Relaxed structures: Fm-3m Ag(111) on C2/c Y2MoO6(110)

14 cells of Ag(111) on 2 of Y2MoO6(110), with [2-1-1] along [1-10]; the film is strained by +2.5% and −2.3% in the plane and +0.1% along its normal. The learned potential PET-MAD placed the film on the substrate, for up to three pairs of terminations. DFT then relaxed up to 6 Å on each side of the interface, with the rest of the substrate held and the rest of the film rigid, and the same atoms of each slab alone.

The interface (Ag70Mo24O144Y48), relaxed in r2SCAN+rVV10:
286
Lattice="-2.5527 9.4926 0 -10.6698 0 0 0 0 53.76" pbc="T T F"
O -6.067 0.042 6.871
O -0.732 0.042 6.871
O -10.914 8.563 8.143
O -5.58 8.563 8.143
Mo -7.014 0.222 8.253
Mo -1.679 0.222 8.253
O -7.517 1.96 8.387
O -2.182 1.96 8.387
O -10.192 2.306 8.992
O -4.857 2.306 8.992
Y -6.689 3.81 9.321
Y -1.354 3.81 9.321
O -7.589 5.721 9.583
O -2.254 5.721 9.583
O -8.549 9.162 9.679
O -3.214 9.162 9.679
Y -12.099 7.723 9.909
Y -6.764 7.723 9.909
O -8.583 0.474 10.54
O -3.248 0.474 10.54
Mo -9.449 2.05 10.542
Mo -4.114 2.05 10.542
O -8.092 3.228 10.922
O -2.757 3.228 10.922
O -10.619 3.982 10.937
O -5.284 3.982 10.937
O -10.531 7.279 11.363
O -5.196 7.279 11.363
Y -9.062 5.585 11.48
Y -3.727 5.585 11.48
O -10.664 1.558 11.792
O -5.329 1.558 11.792
O -7.875 7.543 11.856
O -2.541 7.543 11.856
Y -9.337 9.137 11.952
Y -4.002 9.137 11.952
Y -6.271 3.428 12.945
Y -0.936 3.428 12.945
O -7.791 1.56 13.045
O -2.456 1.56 13.045
O -7.716 5.009 13.12
O -2.381 5.009 13.12
O -10.375 5.25 13.427
O -5.04 5.25 13.427
Y -11.772 6.965 13.421
Y -6.437 6.965 13.421
O -10.375 8.705 13.913
O -5.04 8.705 13.913
O -12.954 9.393 14.009
O -7.62 9.393 14.009
Mo -9.002 1.016 14.281
Mo -3.667 1.016 14.281
O -9.817 2.619 14.365
O -4.483 2.619 14.365
Y -8.94 4.89 15.002
Y -3.605 4.89 15.002
O -7.838 6.862 15.22
O -2.503 6.862 15.22
O -7.15 3.265 15.276
O -1.815 3.265 15.276
Y -9.107 8.601 15.719
Y -3.772 8.601 15.719
O -8.361 0.779 15.935
O -3.026 0.779 15.935
O -10.594 6.725 15.901
O -5.259 6.725 15.901
O -5.693 1.174 16.493
O -0.358 1.174 16.493
O -10.443 4.162 16.711
O -5.108 4.162 16.711
Mo -6.335 2.814 16.816
Mo -1 2.814 16.816
Mo -11.993 6.612 17.044
Mo -6.658 6.612 17.044
O -7.885 5.264 17.149
O -2.55 5.264 17.149
O -12.634 8.252 17.367
O -7.3 8.252 17.367
O -9.967 8.647 17.925
O -4.632 8.647 17.925
O -7.734 2.701 17.959
O -2.399 2.701 17.959
Y -9.221 0.825 18.14
Y -3.886 0.825 18.14
O -10.489 2.564 18.64
O -5.155 2.564 18.64
O -11.178 6.161 18.584
O -5.843 6.161 18.584
Y -9.387 4.536 18.858
Y -4.053 4.536 18.858
O -8.51 6.807 19.495
O -3.176 6.807 19.495
Mo -9.325 8.409 19.579
Mo -3.991 8.409 19.579
O -5.373 0.032 19.851
O -0.039 0.032 19.851
O -7.953 0.72 19.947
O -2.618 0.72 19.947
Y -6.554 2.458 20.444
Y -1.219 2.458 20.444
O -7.936 4.183 20.424
O -2.601 4.183 20.424
O -10.604 4.416 20.752
O -5.269 4.416 20.752
O -10.553 7.864 20.816
O -5.218 7.864 20.816
Y -12.055 6.01 20.938
Y -6.72 6.01 20.938
Y -9.055 0.274 21.88
Y -3.72 0.274 21.88
O -7.775 7.912 22.001
O -2.44 7.912 22.001
O -10.506 1.868 22.066
O -5.171 1.868 22.066
O -7.839 2.1 22.393
O -2.504 2.1 22.393
Y -9.221 3.826 22.373
Y -3.886 3.826 22.373
O -7.822 5.563 22.87
O -2.487 5.563 22.87
O -10.402 6.251 22.967
O -5.067 6.251 22.967
Mo -9.002 7.367 23.239
Mo -3.667 7.367 23.239
O -9.817 8.97 23.322
O -4.483 8.97 23.322
Y -6.388 1.748 23.959
Y -1.053 1.748 23.959
O -9.932 0.123 24.234
O -4.597 0.123 24.234
O -10.62 3.72 24.177
O -5.286 3.72 24.177
Y -11.889 5.459 24.677
Y -6.554 5.459 24.677
O -8.041 3.583 24.859
O -2.706 3.583 24.859
O -8.361 7.129 24.893
O -3.026 7.129 24.893
O -11.028 7.525 25.45
O -5.693 7.525 25.45
O -7.89 1.02 25.669
O -2.555 1.02 25.669
Mo -11.67 9.164 25.774
Mo -6.335 9.164 25.774
Mo -9.44 3.47 26.001
Mo -4.105 3.47 26.001
O -10.668 2.122 26.106
O -5.333 2.122 26.106
O -10.082 5.11 26.325
O -4.747 5.11 26.325
O -7.414 5.505 26.882
O -2.079 5.505 26.882
O -13.069 9.051 26.916
O -7.734 9.051 26.916
Y -9.221 7.175 27.098
Y -3.886 7.175 27.098
O -8.625 3.019 27.541
O -3.29 3.019 27.541
O -10.489 8.915 27.598
O -5.155 8.915 27.598
Y -6.835 1.394 27.816
Y -1.5 1.394 27.816
O -11.293 3.665 28.453
O -5.958 3.665 28.453
Mo -6.773 5.267 28.537
Mo -1.438 5.267 28.537
O -10.708 6.383 28.808
O -5.373 6.383 28.808
O -7.953 7.071 28.905
O -2.618 7.071 28.905
O -10.757 1.053 29.422
O -5.424 1.054 29.422
Y -11.916 8.834 29.373
Y -6.583 8.836 29.37
O -8.081 1.284 29.701
O -2.745 1.29 29.702
O -8 4.713 29.774
O -2.662 4.714 29.779
Y -9.524 2.86 29.91
Y -4.193 2.861 29.909
Y -9.037 6.627 30.795
Y -3.705 6.625 30.789
O -10.496 8.24 30.941
O -5.157 8.247 30.93
O -10.52 4.723 31.02
O -5.2 4.719 31.009
Y -1.417 0.713 31.347
Y -6.753 0.71 31.351
O -7.848 8.487 31.437
O -2.515 8.486 31.438
O -10.542 2.318 31.954
O -5.204 2.314 31.955
O -7.75 3.027 31.983
O -2.416 3.046 31.999
Mo -11.707 4.219 32.295
Mo -6.383 4.213 32.286
O -7.303 5.787 32.323
O -1.957 5.788 32.34
Y -11.617 8.057 32.846
Y -6.271 8.065 32.836
O -9.822 6.601 33.022
O -4.484 6.599 32.986
O -8.235 0.528 33.201
O -2.899 0.54 33.198
Y -9.173 2.389 33.639
Y -3.835 2.406 33.641
O -5.624 4.043 33.842
O -10.964 4.04 33.858
O -8.298 4.33 34.436
Mo -8.784 6.053 34.393
Mo -3.496 6.084 34.408
O -3.012 4.362 34.508
O -7.464 7.21 34.643
O -2.167 7.235 34.67
O -4.648 6.407 35.679
O -9.847 6.305 35.755
Ag -5.193 0.623 37.322
Ag -2.343 1.263 37.333
Ag -10.131 1.926 37.291
Ag -7.26 2.6 37.338
Ag -4.396 3.258 37.38
Ag -1.531 3.935 37.392
Ag -5.699 8.081 37.436
Ag -2.818 8.767 37.419
Ag -10.631 9.433 37.395
Ag -9.326 4.569 37.49
Ag -6.492 5.303 37.466
Ag -11.496 6.72 37.461
Ag -8.497 7.434 37.533
Ag -3.557 5.962 37.637
Ag -6.791 0.973 39.738
Ag -1.055 2.314 39.728
Ag -8.865 2.989 39.75
Ag -6.005 3.674 39.739
Ag -10.963 5.039 39.75
Ag -4.419 9.116 39.745
Ag -9.668 0.31 39.754
Ag -3.927 1.645 39.75
Ag -3.133 4.328 39.783
Ag -8.094 5.72 39.771
Ag -5.252 6.41 39.793
Ag -2.34 7.102 39.797
Ag -10.17 7.769 39.764
Ag -7.281 8.459 39.77
Ag -3.483 0.023 42.092
Ag -0.617 0.701 42.092
Ag -8.42 1.379 42.092
Ag -5.554 2.057 42.092
Ag -2.688 2.735 42.092
Ag -10.492 3.413 42.092
Ag -7.625 4.091 42.092
Ag -4.759 4.769 42.092
Ag -1.893 5.447 42.092
Ag -9.697 6.125 42.092
Ag -6.831 6.803 42.092
Ag -3.964 7.481 42.092
Ag -11.768 8.16 42.092
Ag -8.902 8.838 42.092
Ag -5.089 0.439 44.432
Ag -2.223 1.117 44.432
Ag -10.027 1.795 44.432
Ag -7.161 2.473 44.432
Ag -4.294 3.151 44.432
Ag -1.428 3.829 44.432
Ag -9.232 4.507 44.432
Ag -6.366 5.185 44.432
Ag -3.499 5.863 44.432
Ag -11.303 6.541 44.432
Ag -8.437 7.219 44.432
Ag -5.571 7.897 44.432
Ag -2.705 8.575 44.432
Ag -10.508 9.254 44.432
Ag -9.565 0.186 46.791
Ag -6.699 0.864 46.791
Ag -3.833 1.542 46.791
Ag -0.967 2.22 46.791
Ag -8.77 2.898 46.791
Ag -5.904 3.576 46.791
Ag -3.038 4.254 46.791
Ag -10.842 4.932 46.791
Ag -7.975 5.61 46.791
Ag -5.109 6.288 46.791
Ag -2.243 6.966 46.791
Ag -10.047 7.644 46.791
Ag -7.181 8.322 46.791
Ag -4.314 9 46.791

The strained slab of Fm-3m Ag(111) alone (Ag70), relaxed in r2SCAN+rVV10:
70
Lattice="-2.5527 9.4926 0 -10.6698 0 0 0 0 22.4" pbc="T T F"
Ag -5.228 0.591 6.536
Ag -2.361 1.269 6.536
Ag -10.165 1.947 6.536
Ag -7.299 2.625 6.536
Ag -4.433 3.303 6.535
Ag -1.566 3.981 6.536
Ag -9.37 4.66 6.536
Ag -6.504 5.337 6.536
Ag -3.638 6.016 6.536
Ag -11.442 6.693 6.536
Ag -8.575 7.372 6.536
Ag -5.709 8.05 6.536
Ag -2.843 8.728 6.536
Ag -10.646 9.405 6.536
Ag -9.698 0.318 8.869
Ag -6.832 0.996 8.869
Ag -3.965 1.675 8.869
Ag -1.099 2.352 8.869
Ag -8.903 3.03 8.869
Ag -6.037 3.708 8.869
Ag -3.171 4.387 8.869
Ag -10.974 5.065 8.869
Ag -8.108 5.743 8.869
Ag -5.243 6.421 8.869
Ag -2.376 7.099 8.869
Ag -10.18 7.777 8.869
Ag -7.314 8.455 8.869
Ag -4.447 9.133 8.869
Ag -3.501 0.054 11.2
Ag -0.635 0.732 11.2
Ag -8.439 1.41 11.2
Ag -5.573 2.088 11.2
Ag -2.706 2.766 11.2
Ag -10.51 3.444 11.2
Ag -7.644 4.122 11.2
Ag -4.778 4.8 11.2
Ag -1.911 5.478 11.2
Ag -9.715 6.156 11.2
Ag -6.849 6.835 11.2
Ag -3.983 7.513 11.2
Ag -11.786 8.191 11.2
Ag -8.92 8.869 11.2
Ag -5.108 0.47 13.539
Ag -2.241 1.148 13.539
Ag -10.045 1.826 13.539
Ag -7.179 2.504 13.539
Ag -4.313 3.182 13.539
Ag -1.446 3.86 13.539
Ag -9.25 4.538 13.539
Ag -6.384 5.216 13.539
Ag -3.518 5.894 13.539
Ag -11.321 6.572 13.539
Ag -8.455 7.25 13.539
Ag -5.589 7.928 13.539
Ag -2.723 8.607 13.539
Ag -10.527 9.285 13.539
Ag -9.584 0.217 15.899
Ag -6.717 0.895 15.899
Ag -3.851 1.573 15.899
Ag -0.985 2.251 15.899
Ag -8.789 2.929 15.899
Ag -5.922 3.607 15.899
Ag -3.056 4.285 15.899
Ag -10.86 4.963 15.899
Ag -7.994 5.641 15.899
Ag -5.128 6.319 15.899
Ag -2.261 6.997 15.899
Ag -10.065 7.675 15.899
Ag -7.199 8.353 15.899
Ag -4.333 9.031 15.899

The interface (Ag70Mo24O144Y48), relaxed in r2SCAN+rVV10:
286
Lattice="-2.5527 9.4926 0 -10.6698 0 0 0 0 56" pbc="T T F"
O -9.568 6.336 7.453
O -4.233 6.336 7.453
O -7.689 4.638 8.584
O -2.354 4.638 8.584
Mo -8.709 6.09 8.883
Mo -3.374 6.09 8.883
O -7.83 7.618 9.193
O -2.495 7.618 9.193
O -10.105 2.145 10.036
O -4.77 2.145 10.036
O -10.12 5.852 10.12
O -4.786 5.852 10.12
Y -11.619 4.056 10.262
Y -6.284 4.056 10.262
O -7.418 5.647 11.036
O -2.083 5.647 11.036
Y -11.776 7.567 11.006
Y -6.441 7.567 11.006
O -8.43 0.332 11.437
O -3.095 0.332 11.437
Mo -9.295 1.951 11.568
Mo -3.96 1.951 11.568
O -7.794 2.977 11.695
O -2.459 2.977 11.695
O -10.331 3.776 12.098
O -4.996 3.776 12.098
Y -9.046 5.587 12.519
Y -3.711 5.587 12.519
O -10.391 7.307 12.627
O -5.056 7.307 12.627
O -10.506 1.38 12.831
O -5.171 1.38 12.831
O -7.74 7.685 12.789
O -2.405 7.685 12.789
Y -9.283 9.163 13.135
Y -3.948 9.163 13.135
Y -11.559 3.4 13.95
Y -6.224 3.4 13.95
O -7.796 1.577 14.095
O -2.461 1.577 14.095
O -7.7 4.988 14.155
O -2.365 4.988 14.155
O -10.386 5.224 14.511
O -5.051 5.224 14.511
Y -11.762 6.944 14.479
Y -6.427 6.944 14.479
O -10.375 8.705 14.985
O -5.04 8.705 14.985
O -12.954 9.393 15.081
O -7.62 9.393 15.081
Mo -9.002 1.016 15.353
Mo -3.667 1.016 15.353
O -9.817 2.619 15.437
O -4.483 2.619 15.437
Y -8.94 4.89 16.074
Y -3.605 4.89 16.074
O -7.15 3.265 16.348
O -1.815 3.265 16.348
O -7.838 6.862 16.292
O -2.503 6.862 16.292
Y -9.107 8.601 16.791
Y -3.772 8.601 16.791
O -8.361 0.779 17.007
O -3.026 0.779 17.007
O -10.594 6.725 16.973
O -5.259 6.725 16.973
O -5.693 1.174 17.565
O -0.358 1.174 17.565
O -10.443 4.162 17.783
O -5.108 4.162 17.783
Mo -6.335 2.814 17.888
Mo -1 2.814 17.888
Mo -11.993 6.612 18.116
Mo -6.658 6.612 18.116
O -7.885 5.264 18.221
O -2.55 5.264 18.221
O -12.634 8.252 18.439
O -7.3 8.252 18.439
O -7.734 2.701 19.031
O -2.399 2.701 19.031
O -9.967 8.647 18.997
O -4.632 8.647 18.997
Y -9.221 0.825 19.212
Y -3.886 0.825 19.212
O -10.489 2.564 19.712
O -5.155 2.564 19.712
O -11.178 6.161 19.656
O -5.843 6.161 19.656
Y -9.387 4.536 19.93
Y -4.053 4.536 19.93
O -8.51 6.807 20.567
O -3.176 6.807 20.567
Mo -9.325 8.409 20.651
Mo -3.991 8.409 20.651
O -5.373 0.032 20.922
O -0.039 0.032 20.922
O -7.953 0.72 21.019
O -2.618 0.72 21.019
Y -6.554 2.458 21.516
Y -1.219 2.458 21.516
O -7.936 4.183 21.496
O -2.601 4.183 21.496
O -10.604 4.416 21.824
O -5.269 4.416 21.824
O -10.553 7.864 21.888
O -5.218 7.864 21.888
Y -12.055 6.01 22.01
Y -6.72 6.01 22.01
Y -9.055 0.274 22.952
Y -3.72 0.274 22.952
O -10.506 1.868 23.138
O -5.171 1.868 23.138
O -7.775 7.912 23.073
O -2.44 7.912 23.073
Y -9.221 3.826 23.445
Y -3.886 3.826 23.445
O -7.839 2.1 23.465
O -2.504 2.1 23.465
O -7.822 5.563 23.942
O -2.487 5.563 23.942
O -10.402 6.251 24.039
O -5.067 6.251 24.039
Mo -9.002 7.367 24.311
Mo -3.667 7.367 24.311
O -9.817 8.97 24.394
O -4.483 8.97 24.394
Y -6.388 1.748 25.031
Y -1.053 1.748 25.031
O -10.62 3.72 25.249
O -5.286 3.72 25.249
O -9.932 0.123 25.306
O -4.597 0.123 25.306
Y -11.889 5.459 25.749
Y -6.554 5.459 25.749
O -8.041 3.583 25.931
O -2.706 3.583 25.931
O -8.361 7.129 25.965
O -3.026 7.129 25.965
O -11.028 7.525 26.522
O -5.693 7.525 26.522
O -7.89 1.02 26.741
O -2.555 1.02 26.741
Mo -11.67 9.164 26.846
Mo -6.335 9.164 26.846
Mo -9.44 3.47 27.073
Mo -4.105 3.47 27.073
O -10.668 2.122 27.178
O -5.333 2.122 27.178
O -10.082 5.11 27.397
O -4.747 5.11 27.397
O -7.414 5.505 27.954
O -2.079 5.505 27.954
O -13.069 9.051 27.988
O -7.734 9.051 27.988
Y -9.221 7.175 28.17
Y -3.886 7.175 28.17
O -8.625 3.019 28.613
O -3.29 3.019 28.613
O -10.489 8.915 28.67
O -5.155 8.915 28.67
Y -6.835 1.394 28.888
Y -1.5 1.394 28.888
O -11.293 3.665 29.525
O -5.958 3.665 29.525
Mo -6.773 5.267 29.608
Mo -1.438 5.267 29.608
O -10.708 6.383 29.88
O -5.373 6.383 29.88
O -7.953 7.071 29.977
O -2.618 7.071 29.977
Y -11.9 8.823 30.446
O -10.732 1.047 30.459
O -5.398 1.04 30.462
Y -6.56 8.819 30.457
O -8.087 1.299 30.818
O -2.754 1.293 30.82
O -7.976 4.699 30.896
O -2.643 4.697 30.893
Y -9.555 2.904 30.96
Y -4.219 2.9 30.964
Y -9.034 6.599 31.806
Y -3.704 6.595 31.8
O -5.237 4.884 32.149
O -10.571 4.892 32.151
O -10.572 8.111 32.171
O -5.24 8.103 32.191
O -7.918 8.457 32.345
O -2.59 8.457 32.316
Y -6.705 0.696 32.407
Y -1.371 0.696 32.411
O -10.743 2.493 32.858
O -5.406 2.487 32.864
O -7.942 3.267 33.315
O -2.609 3.264 33.304
Mo -11.79 4.315 33.393
Mo -6.451 4.314 33.399
O -7.31 5.938 33.548
O -1.987 5.937 33.537
Y -11.885 8.166 33.903
Y -6.54 8.17 33.934
O -8.253 0.599 34.04
O -2.919 0.598 34.05
O -0.303 0.428 34.744
Y -9.489 2.248 34.682
Y -4.149 2.249 34.687
O -5.64 0.438 34.795
O -10.972 4.109 34.929
O -5.627 4.111 34.932
O -10.51 8.103 35.744
O -5.178 8.162 35.828
Mo -7.139 0.184 35.91
Mo -1.762 0.224 35.924
O -8.157 1.583 36.425
O -2.744 1.655 36.404
O -0.736 0.018 37.339
O -8.76 9.416 37.373
Ag -4.064 2.567 39.148
Ag -9.011 3.91 39.129
Ag -6.117 4.572 39.121
Ag -3.263 5.245 39.131
Ag -11.054 5.913 39.119
Ag -5.33 7.252 39.147
Ag -2.447 7.915 39.147
Ag -9.772 1.213 39.162
Ag -6.94 1.91 39.185
Ag -1.191 3.233 39.153
Ag -8.187 6.576 39.163
Ag -10.309 8.613 39.209
Ag -7.346 9.301 39.22
Ag -2.043 0.527 39.274
Ag -6.466 0.223 41.497
Ag -3.608 0.906 41.513
Ag -0.716 1.583 41.503
Ag -8.535 2.255 41.488
Ag -5.66 2.933 41.489
Ag -2.791 3.608 41.49
Ag -10.593 4.29 41.49
Ag -7.723 4.955 41.491
Ag -4.862 5.635 41.488
Ag -1.991 6.315 41.475
Ag -9.799 6.994 41.489
Ag -6.933 7.67 41.487
Ag -4.065 8.341 41.493
Ag -11.89 9.037 41.48
Ag -8.069 0.622 43.822
Ag -5.203 1.3 43.822
Ag -2.337 1.978 43.822
Ag -10.14 2.656 43.822
Ag -7.274 3.334 43.822
Ag -4.408 4.012 43.822
Ag -1.542 4.69 43.822
Ag -9.345 5.368 43.822
Ag -6.479 6.046 43.822
Ag -3.613 6.724 43.822
Ag -11.417 7.402 43.822
Ag -8.55 8.08 43.822
Ag -5.684 8.758 43.822
Ag -2.818 9.436 43.822
Ag -1.872 0.359 46.162
Ag -9.675 1.038 46.162
Ag -6.809 1.716 46.162
Ag -3.943 2.394 46.162
Ag -1.077 3.072 46.162
Ag -8.88 3.75 46.162
Ag -6.014 4.428 46.162
Ag -3.148 5.106 46.162
Ag -10.952 5.784 46.162
Ag -8.086 6.462 46.162
Ag -5.219 7.14 46.162
Ag -2.353 7.818 46.162
Ag -10.157 8.496 46.162
Ag -7.291 9.174 46.162
Ag -6.348 0.106 48.522
Ag -3.482 0.784 48.522
Ag -0.615 1.462 48.522
Ag -8.419 2.14 48.522
Ag -5.553 2.818 48.522
Ag -2.687 3.496 48.522
Ag -10.49 4.174 48.522
Ag -7.624 4.852 48.522
Ag -4.758 5.53 48.522
Ag -1.892 6.208 48.522
Ag -9.695 6.886 48.522
Ag -6.829 7.565 48.522
Ag -3.963 8.243 48.522
Ag -11.767 8.921 48.522
